Relaxed surfaces of Ag2BeSnS4 (I-4)

Miller indices refer to the conventional cell with roughly a = 5.7 Å, c = 10.4 Å. A slab's termination, or an adsorbate's site, needn't be the most stable one. Unless it was free, the lattice is the bulk crystal's, which may come from another functional.

A (101) slab (6 Ag, 3 Be, 12 S and 3 Sn atoms), relaxed in r2SCAN with the first 10 atoms held:
24
Lattice="5.7343 0 0 -2.8671 5.9041 0 0 0 28.6596" pbc="T T F"
S 1.564 5.166 11.434
Ag 2.867 3.119 12.213
S 1.192 1.253 12.667
Ag 0 5.375 13.466
S -1.564 3.54 14.362
Sn 0 1.727 14.719
S 1.675 5.638 15.401
Be 2.867 3.983 15.972
S 1.564 2.382 16.447
Ag 2.867 0.335 17.225
S 0.908 3.908 7.468
Ag 2.72 5.331 7.926
Ag 2.653 2.59 8.768
S 1.391 0.459 9.37
Sn 0.066 4.479 9.672
S -1.178 2.51 10.349
Be 0.017 0.849 10.996
S -1.704 4.398 17.643
Ag 0.084 2.815 18.585
S 4.284 0.853 19.256
Sn 2.887 4.849 19.779
Be 2.593 1.121 20.355
S 1.662 2.928 20.536
S -1.185 5.515 21.306

A (100) slab (8 Ag, 4 Be, 16 S and 4 Sn atoms), relaxed in r2SCAN:
32
Lattice="5.7343 0 0 0 10.3224 0 0 0 26.1286" pbc="T T F"
S 4.026 8.836 7.065
S 1.224 1.352 7.622
Sn 2.909 10.251 8.518
Ag 5.684 8.472 8.742
Be 0.226 2.02 9.18
Ag 2.968 4.965 9.682
S 4.219 1.469 9.982
S 0.976 3.762 10.024
S 1.778 8.917 10.301
S 4.379 6.698 10.431
Ag 5.711 10.306 11.368
Be 2.915 7.732 11.596
Ag 2.731 2.675 11.697
Sn 5.733 5.191 11.763
S 1.694 6.521 12.865
S 4.124 8.924 12.886
S 4.477 3.763 13.242
S 1.173 1.36 13.264
Sn 2.869 0.03 14.366
Ag 0.136 7.837 14.432
Be 5.687 2.571 14.533
Ag 2.89 5.145 14.76
S 4.223 1.537 15.698
S 1.089 3.756 15.827
S 4.382 6.63 16.147
S 1.891 8.923 16.104
Ag 5.633 10.126 16.447
Be 2.642 7.181 16.949
Ag 2.917 3.311 17.386
Sn 5.692 5.09 17.611
S 1.643 6.514 18.507
S 4.576 3.674 19.064

A (101) slab (12 Ag, 6 Be, 24 S and 6 Sn atoms), relaxed in r2SCAN with the first 22 atoms held:
48
Lattice="6.5635 0 0 -1.5536 10.3165 0 0 0 29.4382" pbc="T T F"
S -0.094 1.495 11.434
S 2.411 6.653 11.434
Ag 4.059 1.216 12.213
Ag 0 6.375 12.213
S 3.111 3.538 12.667
S -0.948 8.697 12.667
Ag 0.777 2.81 13.466
Ag 3.282 7.968 13.466
S -0.191 5.018 14.362
S 2.314 10.177 14.362
Sn 4.059 4.404 14.719
Sn 0 9.562 14.719
S 0.282 1.189 15.401
S 2.787 6.347 15.401
Be 4.835 0.839 15.972
Be 0.777 5.997 15.972
S 3.964 2.711 16.447
S -0.094 7.869 16.447
Ag 1.554 2.433 17.225
Ag 4.059 7.591 17.225
S 0.606 4.755 17.68
S 3.111 9.913 17.68
S 1.626 7.493 7.529
S 5.572 2.603 7.559
Ag 6.025 0.355 8.05
Ag -0.259 6.637 8.783
Ag 3.575 1.77 8.913
S 2.276 3.907 9.29
S 4.837 8.79 9.418
Sn 2.436 8.236 9.566
Sn 0.016 3.202 9.652
S 5.27 5.109 10.431
S 1.245 10.24 10.394
Be 3.221 4.805 10.9
Be -0.78 9.956 10.921
Ag 4.865 3.965 18.475
Ag 0.845 8.989 18.461
S 1.491 0.94 19.321
S 3.781 6.213 19.386
Sn 5.646 0.655 19.63
Sn 1.473 5.49 19.782
Be 2.426 2.385 20.389
Be 4.707 7.61 20.467
S 4.448 2.512 20.567
S 0.154 7.387 20.609
Ag 1.864 8.896 21.183
S 1.43 3.793 21.409
S 4.172 9.304 21.454

A (123) slab (10 Ag, 5 Be, 20 S and 5 Sn atoms), relaxed in r2SCAN with the first 15 atoms held:
40
Lattice="6.5635 0 0 -2.5049 12.5752 0 0 0 24.7907" pbc="T T F"
S 5.006 2.967 10.833
Be -1.728 11.423 10.798
S 1.745 0.722 10.99
Ag 1.554 9.461 11.312
S 2.826 11.667 11.422
Ag 4.835 7.5 11.826
S -0.857 9.914 12.004
Sn 1.554 5.539 12.34
Be 4.835 3.578 12.855
S 2.501 7.698 12.889
S -0.76 5.453 13.046
Ag 1.554 1.617 13.369
S 2.826 3.823 13.478
Ag 2.33 12.231 13.883
S 5.706 2.07 14.061
Sn 4.311 8.625 7.655
S 3.972 0.716 7.832
Ag 3.554 12.215 7.918
Ag 1.059 10.783 8.285
S 2.018 8.581 8.842
S -1.412 10.754 8.81
Be 0.891 6.989 9.241
S -1.087 7.089 9.315
Ag 4.236 5.098 9.855
S 1.734 5.216 9.9
Sn 4.053 0.81 10.235
Ag 0.873 2.888 10.24
Sn -1.127 10.192 14.433
Be 2.157 8.278 14.871
S 0.031 12.356 14.898
S 3.144 10.17 15.176
S 0.127 8.462 15.562
Ag 5.221 6.393 15.93
Ag 2.681 4.783 16.279
S 3.011 7.138 16.332
Sn 5.76 2.593 16.422
Be 2.152 1.036 16.471
S 0.209 4.77 16.862
S 3.412 2.55 17.13
S 0.442 0.892 17.489

A (213) slab (10 Ag, 5 Be, 20 S and 5 Sn atoms), relaxed in r2SCAN with the first 14 atoms held:
40
Lattice="6.5635 0 0 2.5049 12.5752 0 0 0 24.676" pbc="T T F"
S 2.787 9.09 10.644
Sn 4.059 7.036 10.793
S 6.469 10.903 10.996
S 0.606 0.694 11.312
Be 7.34 8.997 11.307
Ag 4.059 10.958 11.821
Ag 4.835 0.344 12.336
S 3.867 2.727 12.277
S 6.845 4.359 12.7
Sn 1.554 2.305 12.85
S 3.964 6.173 13.053
Be 4.835 4.266 13.364
S 7.169 8.538 13.369
Ag 1.554 6.228 13.878
S 5.605 10.601 7.095
S 8.906 12.487 8.108
Ag 6.055 8.691 8.371
Ag 3.607 10.375 8.643
S 2.87 1.511 8.706
Sn 6.624 12.028 8.761
S 6.606 3.203 8.883
S 3.162 5.484 9.21
Be 0.81 1.371 9.305
Ag 4.342 3.278 9.69
Ag 0.991 4.958 10.292
S 6.436 7.353 10.283
S 3.84 10.459 14.327
Ag 4.941 8.055 14.538
S 6.821 12.138 14.83
Be 4.808 12.12 14.855
Sn 8.078 10.059 15.007
S 1.508 1.407 15.145
Ag 5.578 1.577 15.289
S 4.781 3.861 15.413
Ag 2.363 3.74 15.876
S 1.237 5.807 16.432
Be 2.337 7.458 16.862
S 4.338 7.538 16.895
S 7.906 9.204 17.171
Sn 5.455 5.377 17.376

A (213) slab (10 Ag, 5 Be, 20 S and 5 Sn atoms), relaxed in r2SCAN with the first 14 atoms held:
40
Lattice="6.5635 0 0 2.5049 12.5752 0 0 0 24.676" pbc="T T F"
S 2.787 9.09 10.644
Sn 4.059 7.036 10.793
S 6.469 10.903 10.996
S 0.606 0.694 11.312
Be 7.34 8.997 11.307
Ag 4.059 10.958 11.821
Ag 4.835 0.344 12.336
S 3.867 2.727 12.277
S 6.845 4.359 12.7
Sn 1.554 2.305 12.85
S 3.964 6.173 13.053
Be 4.835 4.266 13.364
S 7.169 8.538 13.369
Ag 1.554 6.228 13.878
S 5.61 10.592 7.091
S 8.919 12.451 8.115
Ag 6.059 8.678 8.366
Ag 3.627 10.344 8.638
S 2.879 1.498 8.698
S 6.588 3.159 8.846
Sn 6.632 12.022 8.759
S 3.136 5.499 9.213
Be 0.828 1.35 9.296
Ag 4.327 3.314 9.659
Ag 7.496 4.936 10.237
S 6.436 7.348 10.284
S 3.844 10.458 14.327
Ag 4.941 8.054 14.534
S 6.824 12.14 14.833
Be 4.811 12.121 14.853
Sn 8.08 10.06 15.005
S 1.505 1.405 15.145
Ag 5.574 1.584 15.291
S 4.782 3.87 15.417
Ag 2.362 3.732 15.874
S 1.249 5.802 16.443
Be 2.341 7.46 16.861
S 4.344 7.545 16.892
S 7.908 9.205 17.168
Sn 5.459 5.383 17.378
